Relaxed point defects in Bi12SnO20 (I23)

Each is one defect in a periodic cell, named by the atoms that it adds and removes. Nearby atoms may have rearranged, and its site needn't be the most stable one. Unless it was free, the lattice is the bulk crystal's, which may come from another functional.

Al in place of one Bi atom (AlBi23O40Sn2, charge -2), loosely relaxed in r2SCAN:
66
Lattice="0 0 -10.2597 0 10.2597 0 10.2597 0 0" pbc="T T T"
O 6.458 2.601 -10.212
Sn 10.015 0.215 -10.144
Bi 1.761 3.243 -10.142
Bi 8.519 7.114 -10.101
O 3.743 7.665 -10.104
O 1.049 9.091 -9.23
O 7.747 5.147 -8.96
O 2.549 4.96 -8.936
Bi 3.182 0.094 -8.525
Bi 5.229 3.299 -8.448
Bi 5.006 6.91 -8.432
O 1.957 1.948 -8.295
O 8.341 8.388 -8.28
Bi 6.943 10.154 -8.32
O 4.929 1.327 -7.834
O 0.084 6.412 -7.825
O 5.234 8.902 -7.846
O 10.159 3.569 -7.727
O 9.826 0.597 -7.411
Al 0.534 2.012 -7.136
O 7 3.13 -7.106
Bi 10.23 8.674 -7.092
Bi 8.525 4.839 -7.043
Bi 1.746 5.301 -7.032
O 3.218 7.01 -7.044
O 2.574 10.017 -6.559
O 7.239 0.061 -6.3
O 4.03 3.93 -6.293
O 6.254 6.302 -6.311
O 1.24 2.311 -5.506
Bi 6.852 1.948 -5.206
Sn 5.101 5.165 -5.198
Bi 3.322 8.365 -5.241
Bi 3.226 1.79 -5.09
O 8.937 7.923 -5.147
O 8.778 2.699 -4.973
O 1.417 7.634 -4.902
Bi 6.947 8.469 -4.894
O 6.233 4.097 -3.984
O 4.005 6.272 -3.989
O 2.561 0.091 -3.81
O 7.648 10.223 -3.71
Bi 9.974 1.835 -3.417
Bi 1.798 5.058 -3.351
Bi 8.407 5.304 -3.375
O 3.129 3.182 -3.333
Bi 0.111 8.475 -3.28
O 7.129 7.09 -3.087
O 0.099 3.773 -2.694
O 5.213 1.417 -2.597
O 10.165 6.485 -2.606
O 5.108 8.955 -2.496
O 8.201 2.078 -2.088
O 2.016 8.267 -1.984
Bi 4.864 3.367 -1.93
Bi 6.901 0.251 -1.777
Bi 5.319 7.001 -1.821
Bi 3.141 10.163 -1.799
O 7.735 5.03 -1.409
O 2.496 5.194 -1.391
O 1.219 1.022 -1.158
O 9.158 8.994 -1.126
O 3.713 2.569 -0.195
Bi 8.393 3.359 -0.229
Bi 1.775 7.033 -0.173
O 6.5 7.667 -0.053

Al in place of one Bi atom (AlBi23O40Sn2), loosely relaxed in r2SCAN:
66
Lattice="0 0 -10.2597 0 10.2597 0 10.2597 0 0" pbc="T T T"
O 6.489 2.609 -10.191
Bi 1.794 3.249 -10.186
O 3.803 7.611 -10.122
Sn 0.094 0.047 -9.978
Bi 8.477 7.106 -10.032
O 1.257 8.965 -9.117
O 2.548 5.012 -8.941
O 7.776 5.23 -8.926
Bi 3.368 0.051 -8.522
Bi 5.219 3.292 -8.506
O 1.983 1.922 -8.365
Bi 5.077 6.911 -8.405
O 9.642 0.931 -8.324
Bi 7.045 10.124 -8.32
O 8.284 8.274 -8.164
O 5.015 1.337 -7.785
O 10.176 3.695 -7.756
O 5.271 8.92 -7.806
O 0.127 6.504 -7.622
Al 0.469 2.061 -7.398
O 6.983 3.188 -7.105
Bi 8.478 4.844 -6.971
Bi 1.848 5.237 -6.993
O 3.282 6.965 -6.99
Bi 10.154 8.47 -6.904
O 2.703 10 -6.574
O 3.955 3.969 -6.355
O 7.532 0.09 -6.325
O 6.283 6.308 -6.261
O 1.011 2.018 -5.692
Bi 6.77 1.942 -5.27
Bi 3.042 1.694 -5.215
Sn 5.067 5.15 -5.233
Bi 3.377 8.323 -5.238
O 8.945 7.809 -5.129
O 1.372 7.73 -4.971
O 8.655 2.745 -4.914
Bi 6.979 8.507 -4.867
O 6.153 4.029 -4.026
O 3.956 6.241 -4.011
O 2.514 0.05 -3.836
O 7.69 10.23 -3.664
Bi 9.873 1.847 -3.416
Bi 1.784 5.012 -3.353
O 2.988 3.12 -3.347
Bi 8.413 5.366 -3.346
Bi 0.215 8.474 -3.285
O 7.143 7.184 -3.046
O 0.023 3.805 -2.713
O 5.159 1.377 -2.629
O 10.152 6.525 -2.565
O 4.998 8.91 -2.523
O 8.218 2.042 -1.968
Bi 4.785 3.355 -2.04
O 1.996 8.29 -1.952
Bi 3.279 10.144 -1.884
Bi 5.314 6.967 -1.802
Bi 6.91 0.286 -1.735
O 7.714 5.074 -1.377
O 2.558 5.178 -1.423
O 1.074 1.16 -0.994
O 8.94 9.359 -0.696
O 3.741 2.553 -0.21
Bi 8.386 3.44 -0.199
Bi 1.846 6.941 -0.153
O 6.483 7.673 -0.041

Al in place of one Bi atom (AlBi23O40Sn2, charge -1, atomic moments summing to 0.7 μB), loosely relaxed in r2SCAN:
66
Lattice="0 0 -10.2597 0 10.2597 0 10.2597 0 0" pbc="T T T"
O 6.475 2.601 -10.199
Bi 1.788 3.254 -10.17
Bi 8.489 7.108 -10.082
O 3.758 7.662 -10.115
Sn 10.133 0.178 -9.995
O 1.116 9.023 -9.191
O 2.547 5.025 -8.943
O 7.761 5.165 -8.947
Bi 3.244 0.09 -8.525
Bi 5.222 3.289 -8.48
Bi 5.023 6.915 -8.431
O 2.033 2.001 -8.294
Bi 6.968 10.139 -8.319
O 8.3 8.32 -8.232
O 9.802 0.734 -7.931
O 4.982 1.317 -7.819
O 5.239 8.911 -7.821
O 10.174 3.648 -7.748
O 0.124 6.506 -7.715
Al 0.533 2.059 -7.273
O 6.984 3.15 -7.088
Bi 8.475 4.821 -7.008
Bi 1.804 5.281 -7.012
O 3.248 7.001 -7.008
Bi 10.176 8.545 -7.017
O 2.617 10.023 -6.565
O 7.41 0.063 -6.317
O 3.973 3.957 -6.321
O 6.277 6.285 -6.301
O 1.128 2.174 -5.583
Bi 6.809 1.922 -5.221
Sn 5.085 5.152 -5.22
Bi 3.338 8.36 -5.242
Bi 3.139 1.75 -5.142
O 8.939 7.847 -5.145
O 8.725 2.684 -4.955
O 1.379 7.701 -4.95
Bi 6.96 8.469 -4.89
O 6.209 4.062 -4.018
O 3.984 6.263 -4.011
O 2.528 0.09 -3.806
O 7.66 10.208 -3.694
Bi 9.925 1.834 -3.411
Bi 8.402 5.33 -3.361
O 3.068 3.156 -3.342
Bi 1.8 5.031 -3.347
Bi 0.157 8.469 -3.288
O 7.124 7.125 -3.069
O 0.068 3.78 -2.705
O 5.191 1.39 -2.607
O 10.151 6.505 -2.581
O 5.048 8.936 -2.5
O 8.189 2.065 -2.053
Bi 4.844 3.355 -1.981
O 2.013 8.272 -1.99
Bi 6.92 0.254 -1.755
Bi 5.295 6.982 -1.816
Bi 3.213 10.143 -1.828
O 7.717 5.034 -1.398
O 2.536 5.188 -1.407
O 1.218 1.083 -0.972
O 9.061 9.147 -0.928
O 3.747 2.585 -0.195
Bi 8.397 3.382 -0.216
Bi 1.791 7.011 -0.163
O 6.477 7.657 -0.049
